Relaxed crystal structures

Ag2SiS3 (P21/c), relaxed in r2SCAN+rVV10:
{"group": "P2_1/c", "cell": {"a": 6.584, "b": 6.619, "c": 13.052, "beta": 117.96}, "sites": [["Ag", "4e", 0.0141, 0.1103, 0.3935], ["Ag", "4e", 0.257, 0.5366, 0.7533], ["Si", "4e", 0.3432, 0.6549, 0.4993], ["S", "4e", 0.0516, 0.7461, 0.3476], ["S", "4e", 0.3506, 0.1713, 0.024], ["S", "4e", 0.3918, 0.6969, 0.1505]]}

Ag2HgSiSe2S2 (C2), relaxed in r2SCAN+rVV10:
{"group": "C2", "cell": {"a": 12.841, "b": 5.636, "c": 5.708, "beta": 115.43}, "sites": [["Ag", "4c", 0.2438, 0, 0.295], ["Hg", "2a", 0, 0.6052, 0], ["Si", "2b", 0, 0.0691, 0.5], ["Se", "4c", 0.1291, 0.8293, 0.8199], ["S", "4c", 0.1023, 0.2684, 0.3617]]}

Cu2MgSiSeS3 (Cm), relaxed in r2SCAN+rVV10:
{"group": "Cm", "cell": {"a": 7.708, "b": 7.701, "c": 6.411, "beta": 126.38}, "sites": [["Cu", "4b", 0, 0.236, 0], ["Mg", "2a", 0.4915, 0, 0.4723], ["Si", "2a", 0.9838, 0, 0.483], ["Se", "2a", 0.3502, 0, 0.7471], ["S", "2a", 0.8864, 0, 0.7343], ["S", "4b", 0.3636, 0.2766, 0.2334]]}

Cu2MgSiSeS3 (Pmn21), relaxed in r2SCAN+rVV10:
{"group": "Pmn2_1", "cell": {"a": 7.587, "b": 6.532, "c": 6.206}, "sites": [["Cu", "4b", 0.2401, 0.3338, 0], ["Mg", "2a", 0, 0.8458, 0.9634], ["Si", "2a", 0, 0.1871, 0.4881], ["Se", "2a", 0, 0.8539, 0.3794], ["S", "2a", 0, 0.1973, 0.8335], ["S", "4b", 0.2282, 0.3414, 0.3647]]}

InSiS3 (P-31m), relaxed in r2SCAN+rVV10:
{"group": "P-31m", "cell": {"a": 6.209, "c": 6.546}, "sites": [["In", "2c", "1/3", "2/3", 0], ["Si", "2e", 0, 0, 0.1721], ["S", "6k", 0.3324, 0, 0.2568]]}

InSiS3 (P1), relaxed in r2SCAN+rVV10:
{"group": "P1", "cell": {"a": 6.486, "b": 6.304, "c": 6.083, "alpha": 101.44, "beta": 95.87, "gamma": 102.4}, "sites": [["In", "1a", 0.58, 0.58, 0.58], ["In", "1a", 0.1359, 0.7519, 0.043], ["Si", "1a", -0.0114, 0.158, 0.7522], ["Si", "1a", 0.712, 0.0214, 0.1933], ["S", "1a", 0.0678, 0.8478, 0.6709], ["S", "1a", 0.6878, 0.1346, 0.8811], ["S", "1a", 0.7673, 0.6987, 0.1386], ["S", "1a", 0.4229, 0.0174, 0.323], ["S", "1a", 0.245, 0.3962, -0.0349], ["S", "1a", -0.054, 0.275, 0.4419]]}

Cu2HgSiTeS3 (Cm), relaxed in r2SCAN+rVV10:
{"group": "Cm", "cell": {"a": 7.994, "b": 7.928, "c": 6.531, "beta": 125.89}, "sites": [["Cu", "4b", 0, 0.2236, 0], ["Hg", "2a", 0.4953, 0, 0.4799], ["Si", "2a", 0.9562, 0, 0.454], ["Te", "2a", 0.3412, 0, 0.7564], ["S", "2a", 0.8861, 0, 0.7266], ["S", "4b", 0.3471, 0.2827, 0.2106]]}

Cu2HgSiS4 (I-42m), relaxed in r2SCAN+rVV10:
{"group": "I-42m", "cell": {"a": 5.447, "c": 10.221}, "sites": [["Cu", "4d", 0, 0.5, 0.25], ["Hg", "2a", 0, 0, 0], ["Si", "2b", 0, 0, 0.5], ["S", "8i", 0.2828, 0.2828, 0.1312]]}

Ag2HgSiSe2S2 (Pmn21), relaxed in r2SCAN+rVV10:
{"group": "Pmn2_1", "cell": {"a": 7.716, "b": 7.136, "c": 6.846}, "sites": [["Ag", "4b", 0.2596, 0.3446, 0], ["Hg", "2a", 0, 0.8732, 0.9656], ["Si", "2a", 0, 0.1814, 0.4579], ["Se", "2a", 0, 0.8797, 0.3524], ["Se", "2a", 0, 0.1975, 0.7908], ["S", "4b", 0.2263, 0.3275, 0.3604]]}
